Relaxed surfaces of Ti3Ni4Sb4 (I-42m)

Miller indices refer to the conventional cell with roughly a = 5.9 Å, c = 11.7 Å. A slab's termination, or an adsorbate's site, needn't be the most stable one. Unless it was free, the lattice is the bulk crystal's, which may come from another functional.

A (102) slab (16 Ni, 16 Sb and 12 Ti atoms), relaxed in r2SCAN:
44
Lattice="5.8779 0 0 0 16.53 0 0 0 21.1318" pbc="T T F"
Sb 5.836 5.985 7.155
Sb 5.8 1.991 7.295
Sb 5.724 14.544 7.329
Ti 2.947 6.002 7.52
Ti 2.873 2.011 7.586
Ni 1.544 4.019 7.619
Ni 1.39 8.019 7.603
Sb 0.259 10.227 7.575
Ni 1.308 12.479 7.589
Ti 2.817 14.502 7.65
Ni 1.439 16.497 7.78
Ni 4.501 6.092 9.389
Sb 2.993 12.173 9.412
Ni 4.34 2.081 9.501
Ti 0.009 4.016 9.477
Ti 0.036 8.119 9.493
Sb 2.999 8.157 9.517
Ti 0.03 12.359 9.508
Ni 4.566 10.206 9.598
Ni 4.347 14.301 9.551
Sb 3.038 16.477 9.631
Sb 2.954 4.144 9.684
Sb 0.015 1.84 11.448
Sb 0.099 6.037 11.501
Ni 1.627 12.308 11.534
Ni 1.401 3.903 11.631
Ni 1.408 8.213 11.581
Ti 2.969 10.155 11.623
Sb 0.061 14.357 11.615
Ti 2.975 14.395 11.639
Ti 2.948 1.968 11.655
Sb 0.054 10.341 11.72
Ni 1.562 16.422 11.743
Ni 4.378 6.017 13.352
Ni 4.483 1.965 13.513
Ti 5.812 3.974 13.545
Ti 5.756 8.012 13.482
Ni 4.247 10.035 13.543
Ni 4.329 14.495 13.529
Sb 3.198 12.287 13.556
Ti 0.008 16.512 13.612
Sb 2.861 3.993 13.837
Sb 2.785 7.97 13.803
Sb 2.897 -0.001 13.977

A (102) slab with Cl added as an adsorbate (1 Cl, 16 Ni, 16 Sb and 12 Ti atoms), relaxed in r2SCAN with the first 22 atoms held:
45
Lattice="5.8779 0 0 0 16.53 0 0 0 21.1318" pbc="T T F"
Sb 5.836 5.985 5.905
Sb 5.8 1.991 6.045
Sb 5.724 14.544 6.079
Ti 2.873 2.011 6.336
Ti 2.947 6.002 6.27
Sb 0.259 10.227 6.325
Ni 1.308 12.479 6.339
Ni 1.544 4.019 6.369
Ni 1.39 8.019 6.353
Ti 2.817 14.502 6.4
Ni 1.439 16.497 6.53
Ni 4.501 6.092 8.139
Ti 0.009 4.016 8.227
Ti 0.036 8.119 8.243
Sb 2.993 12.173 8.162
Ni 4.34 2.081 8.251
Sb 2.999 8.157 8.267
Ni 4.566 10.206 8.348
Ti 0.03 12.359 8.258
Ni 4.347 14.301 8.301
Sb 2.954 4.144 8.434
Sb 3.038 16.477 8.381
Sb 5.865 1.843 10.2
Sb 0.104 6.042 10.257
Ni 1.42 8.211 10.329
Ni 1.64 12.308 10.284
Ti 2.933 1.969 10.416
Ni 1.386 3.899 10.378
Ti 2.983 10.157 10.375
Sb 0.073 14.346 10.371
Ti 2.983 14.382 10.382
Sb 0.068 10.341 10.466
Ni 1.547 16.423 10.496
Ni 4.464 6.022 12.162
Ni 4.35 1.972 12.255
Ti 5.851 3.962 12.344
Ti 5.821 8.032 12.252
Ni 4.273 10.05 12.287
Sb 3.212 12.297 12.312
Ni 4.384 14.496 12.29
Ti 0.024 0.005 12.393
Sb 2.855 4.085 12.515
Sb 2.839 7.968 12.534
Sb 2.868 16.452 12.68
Cl 5.859 1.992 13.991

A (102) slab with Cl added as an adsorbate (1 Cl, 16 Ni, 16 Sb and 12 Ti atoms), relaxed in r2SCAN with the first 22 atoms held:
45
Lattice="5.8779 0 0 0 16.53 0 0 0 21.1318" pbc="T T F"
Sb 5.836 5.985 5.905
Sb 5.8 1.991 6.045
Sb 5.724 14.544 6.079
Ti 2.873 2.011 6.336
Ti 2.947 6.002 6.27
Sb 0.259 10.227 6.325
Ni 1.308 12.479 6.339
Ni 1.544 4.019 6.369
Ni 1.39 8.019 6.353
Ti 2.817 14.502 6.4
Ni 1.439 16.497 6.53
Ni 4.501 6.092 8.139
Ti 0.009 4.016 8.227
Ti 0.036 8.119 8.243
Sb 2.993 12.173 8.162
Ni 4.34 2.081 8.251
Sb 2.999 8.157 8.267
Ni 4.566 10.206 8.348
Ti 0.03 12.359 8.258
Ni 4.347 14.301 8.301
Sb 2.954 4.144 8.434
Sb 3.038 16.477 8.381
Sb 0.016 1.835 10.227
Sb 0.101 6.043 10.246
Ni 1.406 8.215 10.33
Ni 1.622 12.308 10.277
Sb 0.04 14.358 10.348
Ti 2.949 1.978 10.398
Ni 1.398 3.91 10.379
Ti 2.968 10.159 10.381
Ti 2.969 14.391 10.4
Sb 0.051 10.342 10.471
Ni 1.552 16.413 10.469
Ni 4.368 6.032 12.085
Ti 5.744 8.019 12.229
Ni 4.474 1.981 12.278
Ti 5.805 3.991 12.29
Ni 4.233 10.041 12.296
Sb 3.192 12.3 12.296
Ni 4.36 14.478 12.331
Ti 0.005 16.432 12.449
Sb 2.899 0.009 12.62
Sb 2.857 4.002 12.584
Sb 2.775 7.973 12.555
Cl 5.8 14.828 14.148

A (102) slab (16 Ni, 16 Sb and 12 Ti atoms), relaxed in HSE06+D4 with the first 22 atoms held:
44
Lattice="5.8779 0 0 0 16.53 0 0 0 21.1318" pbc="T T F"
Sb 5.836 5.985 5.905
Sb 5.8 1.991 6.045
Sb 5.724 14.544 6.079
Ti 2.873 2.011 6.336
Ti 2.947 6.002 6.27
Sb 0.259 10.227 6.325
Ni 1.308 12.479 6.339
Ni 1.544 4.019 6.369
Ni 1.39 8.019 6.353
Ti 2.817 14.502 6.4
Ni 1.439 16.497 6.53
Ni 4.501 6.092 8.139
Ti 0.009 4.016 8.227
Ti 0.036 8.119 8.243
Sb 2.993 12.173 8.162
Ni 4.34 2.081 8.251
Sb 2.999 8.157 8.267
Ni 4.566 10.206 8.348
Ti 0.03 12.359 8.258
Ni 4.347 14.301 8.301
Sb 2.954 4.144 8.434
Sb 3.038 16.477 8.381
Sb 0.025 1.835 10.138
Sb 0.131 6.027 10.207
Ni 1.398 3.898 10.336
Ni 1.41 8.207 10.281
Ti 2.977 10.142 10.339
Ni 1.621 12.311 10.254
Sb 0.057 14.367 10.324
Ti 2.943 1.972 10.352
Sb 0.071 10.336 10.428
Ti 2.959 14.411 10.354
Ni 1.544 16.419 10.426
Ni 4.372 6.022 12.002
Ni 4.513 1.97 12.193
Ti 5.826 3.949 12.233
Ti 5.736 7.996 12.151
Ni 4.266 10.026 12.249
Sb 3.273 12.287 12.176
Ni 4.335 14.502 12.237
Ti 0.017 0.012 12.303
Sb 2.878 3.985 12.483
Sb 2.779 7.957 12.452
Sb 2.906 0.022 12.616

A (102) slab with Cl added as an adsorbate (1 Cl, 16 Ni, 16 Sb and 12 Ti atoms), relaxed in HSE06+D4 with the first 22 atoms held:
45
Lattice="5.8779 0 0 0 16.53 0 0 0 21.1318" pbc="T T F"
Sb 5.836 5.985 5.905
Sb 5.8 1.991 6.045
Sb 5.724 14.544 6.079
Ti 2.873 2.011 6.336
Ti 2.947 6.002 6.27
Sb 0.259 10.227 6.325
Ni 1.308 12.479 6.339
Ni 1.544 4.019 6.369
Ni 1.39 8.019 6.353
Ti 2.817 14.502 6.4
Ni 1.439 16.497 6.53
Ni 4.501 6.092 8.139
Ti 0.009 4.016 8.227
Ti 0.036 8.119 8.243
Sb 2.993 12.173 8.162
Ni 4.34 2.081 8.251
Sb 2.999 8.157 8.267
Ni 4.566 10.206 8.348
Ti 0.03 12.359 8.258
Ni 4.347 14.301 8.301
Sb 2.954 4.144 8.434
Sb 3.038 16.477 8.381
Sb 5.873 1.84 10.142
Sb 0.138 6.034 10.211
Ni 1.627 12.313 10.247
Ni 1.384 3.89 10.336
Ni 1.423 8.208 10.28
Ti 2.995 10.157 10.341
Sb 0.072 14.345 10.327
Ti 2.977 14.384 10.349
Ti 2.932 1.971 10.364
Sb 0.082 10.345 10.425
Ni 1.522 16.423 10.427
Ni 4.441 6.021 12.051
Ni 4.355 1.97 12.19
Ti 5.805 8.024 12.161
Ni 4.303 10.042 12.239
Sb 3.25 12.298 12.207
Ni 4.407 14.508 12.243
Ti 0.032 0.012 12.313
Ti 5.849 3.948 12.268
Sb 2.856 4.077 12.425
Sb 2.83 7.968 12.436
Sb 2.861 16.457 12.57
Cl 0.008 1.985 13.885
